Relaxed structures: P63/mmc Al5C3N(0001) on Fm-3m PbSe(111)

7 cells of Al5C3N(0001) on 4 of PbSe(111), with [1-540] along [10-1]; the film is strained by −1.1% and −1.1% in the plane and +0.6% along its normal. The learned potential PET-MAD placed the film on the substrate, for up to three pairs of terminations. DFT then relaxed up to 6 Å on each side of the interface, with the rest of the substrate held and the rest of the film rigid, and the same atoms of each slab alone.

The strained slab of P63/mmc Al5C3N(0001) alone (70 Al, 42 C and 14 N atoms), relaxed in r2SCAN+rVV10:
126
Lattice="-8.6904 0 0 4.3452 -7.5261 0 0 0 32" pbc="T T F"
Al -3.429 -6.861 6.562
Al -0.326 -5.785 6.562
Al -5.912 -4.711 6.562
Al -2.809 -3.635 6.562
Al 0.295 -2.56 6.562
Al -5.292 -1.485 6.562
Al -2.188 -0.41 6.562
C -1.567 -7.219 6.804
C 1.536 -6.144 6.804
C -4.05 -5.069 6.804
C -0.946 -3.993 6.804
C -6.533 -2.919 6.804
C -3.43 -1.843 6.804
C -0.326 -0.768 6.804
Al -1.567 -7.219 8.74
Al 1.537 -6.144 8.74
Al -4.05 -5.069 8.74
Al -0.946 -3.993 8.74
Al -6.533 -2.918 8.74
Al -3.429 -1.843 8.74
Al -0.325 -0.768 8.74
C -3.429 -6.861 9.743
C -0.326 -5.785 9.743
C -5.912 -4.71 9.743
C -2.808 -3.635 9.743
C 0.295 -2.56 9.743
C -5.291 -1.485 9.743
C -2.188 -0.41 9.743
Al 3.399 -6.502 10.74
Al -2.188 -5.427 10.74
Al 0.916 -4.352 10.74
Al -4.671 -3.277 10.74
Al -1.567 -2.201 10.74
Al -7.154 -1.126 10.74
Al -4.05 -0.051 10.74
C 3.4 -6.501 12.656
C -2.187 -5.426 12.656
C 0.917 -4.351 12.656
C -4.67 -3.276 12.656
C -1.566 -2.201 12.656
C -7.153 -1.125 12.656
C -4.049 -0.05 12.656
Al -3.429 -6.86 12.957
Al -0.325 -5.784 12.957
Al -5.912 -4.709 12.957
Al -2.808 -3.634 12.957
Al 0.296 -2.559 12.957
Al -5.291 -1.484 12.957
Al -2.187 -0.409 12.957
N -3.429 -6.859 14.964
Al 3.398 -6.501 14.962
N -0.326 -5.784 14.964
Al -2.189 -5.426 14.962
N -5.912 -4.709 14.964
Al 0.915 -4.351 14.962
N -2.809 -3.634 14.964
Al -4.671 -3.276 14.962
N 0.295 -2.559 14.964
Al -1.568 -2.201 14.962
N -5.292 -1.483 14.964
Al -7.154 -1.126 14.962
N -2.188 -0.408 14.964
Al -4.051 -0.051 14.962
Al -3.43 -6.862 16.969
Al -0.326 -5.787 16.969
Al -5.913 -4.711 16.969
Al -2.809 -3.636 16.969
Al 0.295 -2.561 16.969
Al -5.292 -1.486 16.969
Al -2.188 -0.411 16.969
C 3.398 -6.504 17.271
C -2.189 -5.428 17.271
C 0.915 -4.353 17.271
C -4.672 -3.278 17.271
C -1.568 -2.203 17.271
C -7.155 -1.128 17.271
C -4.051 -0.053 17.271
Al 3.398 -6.502 19.189
Al -2.189 -5.427 19.189
Al 0.915 -4.352 19.189
Al -4.672 -3.276 19.189
Al -1.568 -2.201 19.189
Al -7.155 -1.126 19.189
Al -4.051 -0.051 19.189
C -3.429 -6.861 20.186
C -0.325 -5.785 20.186
C -5.912 -4.71 20.186
C -2.808 -3.635 20.186
C 0.295 -2.56 20.186
C -5.291 -1.485 20.186
C -2.188 -0.41 20.186
Al -1.566 -7.219 21.178
Al 1.538 -6.144 21.178
Al -4.049 -5.069 21.178
Al -0.945 -3.993 21.178
Al -6.532 -2.918 21.178
Al -3.428 -1.843 21.178
Al -0.325 -0.768 21.178
C -1.568 -7.222 23.087
C 1.536 -6.147 23.087
C -4.051 -5.072 23.087
C -0.947 -3.997 23.087
C -6.534 -2.922 23.087
C -3.43 -1.847 23.087
C -0.326 -0.771 23.087
Al -3.429 -6.863 23.413
Al -0.326 -5.788 23.413
Al -5.912 -4.713 23.413
Al -2.809 -3.638 23.413
Al 0.295 -2.563 23.413
Al -5.292 -1.488 23.413
Al -2.188 -0.413 23.413
Al -1.568 -7.223 25.318
Al 1.535 -6.148 25.318
Al -4.051 -5.073 25.318
Al -0.948 -3.997 25.318
Al -6.534 -2.922 25.318
Al -3.431 -1.847 25.318
Al -0.327 -0.772 25.318
N -3.43 -6.865 25.456
N -0.326 -5.79 25.456
N -5.913 -4.715 25.456
N -2.809 -3.64 25.456
N 0.294 -2.565 25.456
N -5.292 -1.49 25.456
N -2.189 -0.414 25.456

The interface (70 Al, 42 C, 14 N, 28 Pb and 28 Se atoms), relaxed in r2SCAN+rVV10:
182
Lattice="-8.6904 0 0 4.3452 -7.5261 0 0 0 60.48" pbc="T T F"
Pb -0.105 -5.079 7.279
Pb -2.277 -1.316 7.279
Se 2.083 -6.323 8.655
Se -0.09 -2.56 8.655
Se -2.109 -6.227 8.774
Se -4.281 -2.464 8.774
Pb -2.231 -3.79 10.453
Pb -4.404 -0.027 10.453
Pb 2.162 -3.775 10.591
Pb -0.011 -0.012 10.591
Se -4.397 -5.048 12.279
Se 0.054 -4.984 12.347
Se -6.569 -1.284 12.279
Se -2.119 -1.221 12.347
Pb -2.173 -6.272 14.089
Pb 2.173 -6.272 14.089
Pb -4.345 -2.509 14.089
Pb 0 -2.509 14.089
Se -2.173 -3.763 15.863
Se 2.173 -3.763 15.863
Se -4.345 0 15.863
Se 0 0 15.863
Pb -4.345 -5.017 17.637
Pb 0 -5.017 17.637
Pb -6.518 -1.254 17.637
Pb -2.173 -1.254 17.637
Se -2.173 -6.272 19.411
Se 2.173 -6.272 19.411
Se -4.345 -2.509 19.411
Se 0 -2.509 19.411
Pb -2.173 -3.763 21.185
Pb 2.173 -3.763 21.185
Pb -4.345 0 21.185
Pb 0 0 21.185
Se -4.345 -5.017 22.959
Se 0 -5.017 22.959
Se -6.518 -1.254 22.959
Se -2.173 -1.254 22.959
Pb -2.173 -6.272 24.733
Pb 2.173 -6.272 24.733
Pb -4.345 -2.509 24.733
Pb 0 -2.509 24.733
Se -4.328 -7.511 26.493
Se -2.206 -3.788 26.495
Se -6.495 -3.746 26.537
Se -4.375 -0.015 26.479
Pb -4.329 -5.01 28.19
Pb -6.512 -1.251 28.187
Pb -2.098 -1.206 28.328
Pb 0.077 -4.978 28.369
Se -4.359 -2.513 30.02
Se 0.014 -2.514 30.017
Se 2.159 -6.294 30.063
Se -2.158 -6.238 30.181
Pb 0.093 -7.518 31.382
Pb -2.093 -3.657 31.375
N 1.355 -6.688 34.336
N -4.234 -5.611 34.328
N -1.125 -4.551 34.329
N 1.972 -3.463 34.334
N -3.615 -2.392 34.338
N -0.514 -1.315 34.331
N -6.104 -0.244 34.34
Al 3.22 -7.047 34.432
Al -4.862 -3.824 34.444
Al -7.344 -1.677 34.431
Al -2.379 -5.983 34.464
Al 0.742 -4.895 34.468
Al -1.75 -2.747 34.487
Al -4.239 -0.601 34.478
Al 1.358 -6.692 36.37
Al -4.239 -5.614 36.362
Al -1.129 -4.548 36.375
Al 1.973 -3.459 36.364
Al -3.619 -2.395 36.373
Al -0.507 -1.309 36.364
Al -6.104 -0.245 36.369
C 3.216 -7.049 36.69
C -2.376 -5.976 36.686
C 0.735 -4.899 36.686
C -4.858 -3.825 36.69
C -1.75 -2.751 36.682
C -7.342 -1.675 36.694
C -4.236 -0.598 36.685
Al 3.216 -7.049 38.602
Al -2.376 -5.976 38.601
Al 0.734 -4.899 38.601
Al -4.858 -3.826 38.602
Al -1.751 -2.748 38.599
Al -7.34 -1.675 38.603
Al -4.236 -0.598 38.601
C 1.351 -6.692 39.599
C -4.236 -5.617 39.599
C -1.132 -4.541 39.599
C 1.972 -3.466 39.599
C -3.615 -2.391 39.599
C -0.511 -1.316 39.599
C -6.098 -0.241 39.599
Al -3.615 -7.408 40.595
Al -0.511 -6.333 40.595
Al 2.593 -5.258 40.595
Al -2.994 -4.182 40.595
Al 0.11 -3.107 40.595
Al -5.477 -2.032 40.595
Al -2.373 -0.957 40.595
C -3.617 -7.408 42.513
C -0.513 -6.333 42.513
C 2.59 -5.258 42.513
C -2.996 -4.183 42.513
C 0.107 -3.108 42.513
C -5.479 -2.033 42.513
C -2.376 -0.957 42.513
Al 1.349 -6.691 42.814
Al -4.238 -5.616 42.814
Al -1.134 -4.541 42.814
Al 1.97 -3.466 42.814
Al -3.617 -2.391 42.814
Al -0.513 -1.315 42.814
Al -6.1 -0.24 42.814
Al -3.616 -7.408 44.819
N 1.35 -6.691 44.82
Al -0.513 -6.333 44.819
N -4.237 -5.616 44.82
Al 2.591 -5.258 44.819
N -1.133 -4.541 44.82
Al -2.995 -4.182 44.819
N 1.971 -3.466 44.82
Al 0.108 -3.107 44.819
N -3.616 -2.391 44.82
Al -5.478 -2.032 44.819
N -0.512 -1.316 44.82
Al -2.375 -0.957 44.819
N -6.099 -0.24 44.82
Al 1.348 -6.69 46.826
Al -4.239 -5.615 46.826
Al -1.135 -4.54 46.826
Al 1.969 -3.465 46.826
Al -3.618 -2.389 46.826
Al -0.514 -1.314 46.826
Al -6.101 -0.239 46.826
C -3.618 -7.407 47.129
C -0.514 -6.332 47.129
C 2.589 -5.257 47.129
C -2.997 -4.181 47.129
C 0.106 -3.106 47.129
C -5.48 -2.031 47.129
C -2.377 -0.956 47.129
Al -3.613 -7.409 49.042
Al -0.509 -6.334 49.042
Al 2.595 -5.258 49.042
Al -2.992 -4.183 49.042
Al 0.112 -3.108 49.042
Al -5.475 -2.033 49.042
Al -2.371 -0.958 49.042
C 1.352 -6.693 50.028
C -4.235 -5.618 50.028
C -1.131 -4.543 50.028
C 1.973 -3.468 50.028
C -3.614 -2.393 50.028
C -0.51 -1.317 50.028
C -6.097 -0.242 50.028
Al 3.215 -7.05 51.041
Al -2.372 -5.975 51.041
Al 0.732 -4.9 51.041
Al -4.855 -3.824 51.041
Al -1.751 -2.749 51.041
Al -7.338 -1.674 51.041
Al -4.234 -0.599 51.041
C 3.215 -7.054 52.98
C -2.372 -5.979 52.98
C 0.732 -4.904 52.98
C -4.855 -3.829 52.98
C -1.751 -2.754 52.98
C -7.338 -1.678 52.98
C -4.234 -0.603 52.98
Al 1.352 -6.695 53.24
Al -4.235 -5.62 53.24
Al -1.131 -4.545 53.24
Al 1.973 -3.47 53.24
Al -3.614 -2.394 53.24
Al -0.51 -1.319 53.24
Al -6.097 -0.244 53.24

The strained slab of P63/mmc Al5C3N(0001) alone (70 Al, 42 C and 14 N atoms), relaxed in r2SCAN+rVV10:
126
Lattice="-8.6904 0 0 4.3452 -7.5261 0 0 0 32" pbc="T T F"
N 1.351 -6.687 6.545
N -4.236 -5.612 6.545
N -1.132 -4.537 6.545
N 1.972 -3.462 6.545
N -3.615 -2.386 6.545
N -0.511 -1.312 6.545
N -6.098 -0.236 6.545
Al 3.213 -7.046 6.681
Al -2.374 -5.97 6.681
Al 0.73 -4.895 6.681
Al -4.856 -3.82 6.681
Al -1.753 -2.745 6.681
Al -7.339 -1.67 6.681
Al -4.236 -0.594 6.681
Al 1.351 -6.687 8.582
Al -4.236 -5.612 8.582
Al -1.132 -4.537 8.582
Al 1.972 -3.462 8.582
Al -3.615 -2.386 8.582
Al -0.511 -1.311 8.582
Al -6.098 -0.236 8.582
C 3.213 -7.045 8.903
C -2.373 -5.97 8.903
C 0.73 -4.895 8.903
C -4.856 -3.82 8.903
C -1.753 -2.745 8.903
C -7.339 -1.67 8.903
C -4.236 -0.594 8.903
Al 3.213 -7.044 10.817
Al -2.373 -5.969 10.817
Al 0.73 -4.894 10.817
Al -4.856 -3.819 10.817
Al -1.752 -2.744 10.817
Al -7.339 -1.669 10.817
Al -4.235 -0.593 10.817
C 1.351 -6.686 11.815
C -4.236 -5.611 11.815
C -1.132 -4.535 11.815
C 1.972 -3.46 11.815
C -3.615 -2.385 11.815
C -0.511 -1.31 11.815
C -6.098 -0.235 11.815
Al -3.615 -7.402 12.811
Al -0.511 -6.327 12.811
Al 2.593 -5.252 12.811
Al -2.994 -4.177 12.811
Al 0.11 -3.101 12.811
Al -5.477 -2.026 12.811
Al -2.373 -0.951 12.811
C -3.617 -7.402 14.729
C -0.514 -6.327 14.729
C 2.59 -5.252 14.729
C -2.997 -4.177 14.729
C 0.107 -3.102 14.729
C -5.479 -2.027 14.729
C -2.376 -0.951 14.729
Al 1.349 -6.685 15.03
Al -4.238 -5.61 15.03
Al -1.134 -4.535 15.03
Al 1.97 -3.46 15.03
Al -3.617 -2.385 15.03
Al -0.513 -1.31 15.03
Al -6.1 -0.234 15.03
Al -3.616 -7.402 17.035
N 1.35 -6.685 17.036
Al -0.513 -6.327 17.035
N -4.237 -5.61 17.036
Al 2.591 -5.252 17.035
N -1.133 -4.535 17.036
Al -2.995 -4.176 17.035
N 1.97 -3.46 17.036
Al 0.108 -3.101 17.035
N -3.616 -2.385 17.036
Al -5.479 -2.026 17.035
N -0.512 -1.31 17.036
Al -2.375 -0.951 17.035
N -6.099 -0.234 17.036
Al 1.348 -6.684 19.042
Al -4.239 -5.609 19.042
Al -1.135 -4.534 19.042
Al 1.969 -3.459 19.042
Al -3.618 -2.384 19.042
Al -0.514 -1.308 19.042
Al -6.101 -0.233 19.042
C -3.618 -7.401 19.345
C -0.514 -6.326 19.345
C 2.589 -5.251 19.345
C -2.998 -4.176 19.345
C 0.106 -3.1 19.345
C -5.481 -2.025 19.345
C -2.377 -0.95 19.345
Al -3.613 -7.403 21.258
Al -0.509 -6.328 21.258
Al 2.595 -5.253 21.258
Al -2.992 -4.177 21.258
Al 0.112 -3.102 21.258
Al -5.475 -2.027 21.258
Al -2.371 -0.952 21.258
C 1.352 -6.687 22.244
C -4.235 -5.612 22.244
C -1.131 -4.537 22.244
C 1.972 -3.462 22.244
C -3.614 -2.387 22.244
C -0.51 -1.311 22.244
C -6.097 -0.236 22.244
Al 3.215 -7.044 23.256
Al -2.372 -5.969 23.256
Al 0.732 -4.894 23.256
Al -4.855 -3.819 23.256
Al -1.751 -2.743 23.256
Al -7.338 -1.668 23.256
Al -4.234 -0.593 23.256
C 3.215 -7.048 25.196
C -2.372 -5.973 25.196
C 0.732 -4.898 25.196
C -4.855 -3.823 25.196
C -1.751 -2.748 25.196
C -7.338 -1.673 25.196
C -4.234 -0.597 25.196
Al 1.352 -6.689 25.456
Al -4.235 -5.614 25.456
Al -1.131 -4.539 25.456
Al 1.973 -3.464 25.456
Al -3.614 -2.389 25.456
Al -0.51 -1.313 25.456
Al -6.097 -0.238 25.456
